Relaxed crystal structures

LuTiB4 (P6/mmm), relaxed in r2SCAN:
{"group": "P6/mmm", "cell": {"a": 3.11, "c": 6.963}, "sites": [["Lu", "1a", 0, 0, 0], ["Ti", "1b", 0, 0, 0.5], ["B", "4h", "1/3", "2/3", 0.2719]]}

TiMoB4 (P6/mmm), relaxed in r2SCAN:
{"group": "P6/mmm", "cell": {"a": 3.043, "c": 6.42}, "sites": [["Mo", "1a", 0, 0, 0], ["Ti", "1b", 0, 0, 0.5], ["B", "4h", "1/3", "2/3", 0.2555]]}

MoAlB4 (P6/mmm), relaxed in r2SCAN:
{"group": "P6/mmm", "cell": {"a": 2.971, "c": 6.737}, "sites": [["Mo", "1a", 0, 0, 0], ["Al", "1b", 0, 0, 0.5], ["B", "4h", "1/3", "2/3", 0.2594]]}

ZrTaB4 (P6/mmm), relaxed in r2SCAN:
{"group": "P6/mmm", "cell": {"a": 3.125, "c": 6.846}, "sites": [["Ta", "1a", 0, 0, 0], ["Zr", "1b", 0, 0, 0.5], ["B", "4h", "1/3", "2/3", 0.2399]]}

TaMoB4 (P6/mmm), relaxed in r2SCAN:
{"group": "P6/mmm", "cell": {"a": 3.078, "c": 6.526}, "sites": [["Ta", "1a", 0, 0, 0], ["Mo", "1b", 0, 0, 0.5], ["B", "4h", "1/3", "2/3", 0.2506]]}

LuYB4 (P6/mmm), relaxed in r2SCAN:
{"group": "P6/mmm", "cell": {"a": 3.263, "c": 7.558}, "sites": [["Lu", "1a", 0, 0, 0], ["Y", "1b", 0, 0, 0.5], ["B", "4h", "1/3", "2/3", 0.2419]]}
